Relaxed crystal structures

Na2Al2Si3O10·2H2O (Fdd2), relaxed in r2SCAN:
{"group": "Fdd2", "cell": {"a": 18.263, "b": 18.592, "c": 6.585}, "sites": [["Na", "16b", 0.0296, 0.2194, 0], ["Al", "16b", 0.0366, 0.4054, 0.2523], ["H", "16b", 0.0513, 0.3562, 0.8309], ["H", "16b", 0.1028, 0.3118, 0.6872], ["Si", "8a", 0, 0, 0.3672], ["Si", "16b", 0.0975, 0.0382, 0.9944], ["O", "16b", 0.0225, 0.4308, 0.0002], ["O", "16b", 0.0449, 0.0978, 0.8912], ["O", "16b", 0.056, 0.3109, 0.7566], ["O", "16b", 0.0702, 0.0227, 0.2277], ["O", "16b", 0.0687, 0.3167, 0.2576], ["O", "16b", 0.0984, 0.464, 0.3675]]}

MgAlSiN3 (Cc), relaxed in PBEsol:
{"group": "Cc", "cell": {"a": 9.481, "b": 5.461, "c": 4.909, "beta": 89.93}, "sites": [["Mg", "4a", 0, 0.3302, 0.544], ["Al", "4a", 0.1699, 0.1643, 0.0586], ["Si", "4a", 0.8331, 0.163, 0.0559], ["N", "4a", 0.192, 0.1612, 0.4408], ["N", "4a", 0.8171, 0.1345, 0.4155], ["N", "4a", 0.9934, 0.2933, 0.9753]]}

MgScAl3SiN6 (P21), relaxed in r2SCAN:
{"group": "P2_1", "cell": {"a": 5.529, "b": 4.96, "c": 9.642, "beta": 89.79}, "sites": [["Sc", "2a", 0.3195, 0.54, -0.0023], ["Mg", "2a", 0.8302, 0.5451, 0.5009], ["Al", "2a", 0.1723, 0.0609, 0.1781], ["Al", "2a", 0.1618, 0.056, 0.8217], ["Al", "2a", 0.6556, 0.0572, 0.6614], ["Si", "2a", 0.6678, 0.0613, 0.337], ["N", "2a", 0.1587, 0.4397, 0.1853], ["N", "2a", 0.1533, 0.4384, 0.8047], ["N", "2a", 0.3021, 0.9805, -0.0012], ["N", "2a", 0.6278, 0.436, 0.6801], ["N", "2a", 0.6562, 0.4119, 0.3213], ["N", "2a", 0.7992, 0.9713, 0.4919]]}

Mg2BeSi3N6 (P21), relaxed in r2SCAN:
{"group": "P2_1", "cell": {"a": 5.311, "b": 4.796, "c": 9.22, "beta": 90.15}, "sites": [["Mg", "2a", 0.329, 0.5447, 0.0054], ["Mg", "2a", 0.8257, 0.54, 0.4999], ["Si", "2a", 0.1658, 0.0654, 0.1728], ["Si", "2a", 0.1616, 0.0555, 0.8286], ["Be", "2a", 0.6625, 0.0629, 0.6657], ["Si", "2a", 0.6579, 0.064, 0.3341], ["N", "2a", 0.1393, 0.4242, 0.1887], ["N", "2a", 0.1434, 0.4238, 0.8102], ["N", "2a", 0.2846, 0.9857, 0.0012], ["N", "2a", 0.6423, 0.4291, 0.6955], ["N", "2a", 0.645, 0.4239, 0.3027], ["N", "2a", 0.7833, 0.9861, 0.4974]]}

YMg3Al5Si3N12 (P1), relaxed in r2SCAN:
{"group": "P1", "cell": {"a": 9.675, "b": 5.516, "c": 4.953, "alpha": 89.95, "beta": 90, "gamma": 90.08}, "sites": [["Y", "1a", 0, 0.322, 0.535], ["Mg", "1a", -0.0018, 0.687, 0.0469], ["Mg", "1a", 0.5004, 0.8253, 0.5489], ["Mg", "1a", 0.5016, 0.1638, 0.0526], ["Al", "1a", 0.1794, 0.1576, 0.0623], ["Al", "1a", 0.1791, 0.8269, 0.5628], ["Al", "1a", 0.8206, 0.1601, 0.0669], ["Al", "1a", 0.8211, 0.8344, 0.5624], ["Al", "1a", 0.6598, 0.3381, 0.5642], ["Si", "1a", 0.3401, 0.3281, 0.5598], ["Si", "1a", 0.3378, 0.6538, 0.0604], ["Si", "1a", 0.6644, 0.6567, 0.0686], ["N", "1a", 0.208, 0.1453, 0.4403], ["N", "1a", 0.2026, 0.8344, 0.943], ["N", "1a", 0.8012, 0.1479, 0.4407], ["N", "1a", 0.799, 0.837, 0.9423], ["N", "1a", 0.3211, 0.6223, 0.4172], ["N", "1a", 0.3218, 0.3608, 0.9162], ["N", "1a", 0.6764, 0.6491, 0.419], ["N", "1a", 0.6769, 0.3627, 0.9417], ["N", "1a", 0.0023, 0.2897, 1.0091], ["N", "1a", 0.0011, 0.7271, 0.4849], ["N", "1a", 0.4991, 0.7819, 0.9827], ["N", "1a", 0.4924, 0.194, 0.4803]]}

Mg3ScAl5Si3N12 (P1), relaxed in r2SCAN:
{"group": "P1", "cell": {"a": 9.566, "b": 5.49, "c": 4.925, "alpha": 89.97, "beta": 90.04, "gamma": 90.13}, "sites": [["Sc", "1a", 0, 0.322, 0.535], ["Mg", "1a", -0.0019, 0.6717, 0.0364], ["Mg", "1a", 0.5, 0.8229, 0.5411], ["Mg", "1a", 0.501, 0.162, 0.0418], ["Al", "1a", 0.1755, 0.1576, 0.0506], ["Al", "1a", 0.1753, 0.8232, 0.5539], ["Al", "1a", 0.8248, 0.16, 0.0548], ["Al", "1a", 0.8252, 0.8304, 0.5535], ["Al", "1a", 0.6629, 0.3361, 0.5544], ["Si", "1a", 0.337, 0.3274, 0.5513], ["Si", "1a", 0.337, 0.6528, 0.052], ["Si", "1a", 0.665, 0.6555, 0.0596], ["N", "1a", 0.1969, 0.1502, 0.435], ["N", "1a", 0.2003, 0.8332, 0.9353], ["N", "1a", 0.8136, 0.152, 0.4352], ["N", "1a", 0.8012, 0.8357, 0.9343], ["N", "1a", 0.321, 0.6231, 0.4094], ["N", "1a", 0.3213, 0.3589, 0.909], ["N", "1a", 0.6767, 0.6496, 0.411], ["N", "1a", 0.6774, 0.3598, 0.9344], ["N", "1a", 0.002, 0.2889, 0.9693], ["N", "1a", 0.0009, 0.6965, 0.4754], ["N", "1a", 0.4991, 0.7814, 0.9725], ["N", "1a", 0.4913, 0.1915, 0.4704]]}

MgAlSiN3 (P21), relaxed in PBEsol:
{"group": "P2_1", "cell": {"a": 5.459, "b": 4.909, "c": 5.472, "beta": 119.92}, "sites": [["Mg", "2a", 0.3292, 0.544, 0.9993], ["Al", "2a", 0.3302, 0.0581, 0.3343], ["Si", "2a", 0.0047, 0.5559, 0.3385], ["N", "2a", 0.0315, 0.9156, 0.3829], ["N", "2a", 0.2853, 0.9754, 0.9823], ["N", "2a", 0.3199, 0.4402, 0.3678]]}

Mg5ScAl7Si5N18 (P1), relaxed in r2SCAN:
{"group": "P1", "cell": {"a": 9.514, "b": 9.472, "c": 4.946, "alpha": 89.97, "beta": 90.02, "gamma": 120.21}, "sites": [["Sc", "1a", 0.11, 0.22, 0.542], ["Mg", "1a", 0.2204, 0.454, 0.0431], ["Mg", "1a", 0.7708, 0.5585, 0.5465], ["Mg", "1a", 0.8901, 0.7855, 0.0465], ["Mg", "1a", 0.4431, 0.8888, 0.5449], ["Mg", "1a", 0.5553, 0.1146, 0.0447], ["Al", "1a", 0.2258, 0.1108, 0.0527], ["Al", "1a", 0.8784, 0.1114, 0.0552], ["Al", "1a", 0.4445, 0.5636, 0.5559], ["Al", "1a", 0.8807, 0.444, 0.0552], ["Al", "1a", 0.7733, 0.893, 0.5605], ["Al", "1a", 0.2176, 0.7746, 0.0533], ["Al", "1a", 0.4489, 0.2278, 0.5572], ["Si", "1a", 0.1003, 0.5573, 0.5663], ["Si", "1a", 0.5508, 0.4481, 0.0615], ["Si", "1a", 0.1107, 0.8876, 0.5628], ["Si", "1a", 0.5563, 0.7784, 0.0624], ["Si", "1a", 0.7781, 0.2279, 0.5649], ["N", "1a", 0.099, 0.204, 0.9719], ["N", "1a", 0.2209, 0.474, 0.4767], ["N", "1a", 0.2323, 0.0871, 0.4344], ["N", "1a", 0.8636, 0.1134, 0.4402], ["N", "1a", 0.4707, 0.5726, 0.9393], ["N", "1a", 0.0914, 0.5648, 0.9155], ["N", "1a", 0.7537, 0.5366, 0.9775], ["N", "1a", 0.9101, 0.8111, 0.4749], ["N", "1a", 0.8992, 0.4331, 0.4408], ["N", "1a", 0.5251, 0.4363, 0.4133], ["N", "1a", 0.1348, 0.9002, 0.9126], ["N", "1a", 0.7538, 0.8944, 0.9388], ["N", "1a", 0.4363, 0.8608, 0.9733], ["N", "1a", 0.5778, 0.14, 0.4691], ["N", "1a", 0.5657, 0.7715, 0.414], ["N", "1a", 0.1847, 0.7597, 0.4379], ["N", "1a", 0.7936, 0.2346, 0.9146], ["N", "1a", 0.4392, 0.2488, 0.9342]]}

Mg5ScAl7Si5N18 (P1), relaxed in r2SCAN:
{"group": "P1", "cell": {"a": 14.56, "b": 5.475, "c": 4.918, "alpha": 89.98, "beta": 90.01, "gamma": 100.93}, "sites": [["Sc", "1a", 0, 0.327, 0.54], ["Mg", "1a", -0.0026, 0.6762, 0.0422], ["Mg", "1a", 0.3344, 0.9958, 0.546], ["Mg", "1a", 0.3364, 0.3353, 0.0453], ["Mg", "1a", 0.6644, 0.6622, 0.5472], ["Mg", "1a", 0.6647, 0.0017, 0.0478], ["Al", "1a", 0.1173, 0.2208, 0.0559], ["Al", "1a", 0.8822, 0.1075, 0.0608], ["Al", "1a", 0.1164, 0.8863, 0.5603], ["Al", "1a", 0.8822, 0.7776, 0.5595], ["Al", "1a", 0.4469, 0.8868, 0.061], ["Al", "1a", 0.4479, 0.5589, 0.56], ["Al", "1a", 0.7733, 0.2291, 0.5607], ["Si", "1a", 0.2241, 0.7724, 0.0567], ["Si", "1a", 0.2262, 0.4474, 0.5573], ["Si", "1a", 0.554, 0.1113, 0.5574], ["Si", "1a", 0.556, 0.4375, 0.0587], ["Si", "1a", 0.775, 0.5496, 0.0659], ["N", "1a", 0.1331, 0.2216, 0.4407], ["N", "1a", 0.1309, 0.9018, 0.9421], ["N", "1a", 0.8747, 0.0965, 0.4418], ["N", "1a", 0.8662, 0.7749, 0.9405], ["N", "1a", 0.0011, 0.2949, 0.9757], ["N", "1a", -0.0003, 0.7019, 0.4808], ["N", "1a", 0.4604, 0.8898, 0.442], ["N", "1a", 0.4646, 0.5722, 0.941], ["N", "1a", 0.2144, 0.7366, 0.4157], ["N", "1a", 0.2155, 0.4709, 0.9153], ["N", "1a", 0.3301, 0.9564, 0.9765], ["N", "1a", 0.3316, 0.3698, 0.4765], ["N", "1a", 0.5443, 0.4038, 0.4159], ["N", "1a", 0.5436, 0.1375, 0.9162], ["N", "1a", 0.7827, 0.548, 0.4176], ["N", "1a", 0.7831, 0.2573, 0.9411], ["N", "1a", 0.6641, 0.62, 0.9786], ["N", "1a", 0.658, 0.0284, 0.4775]]}
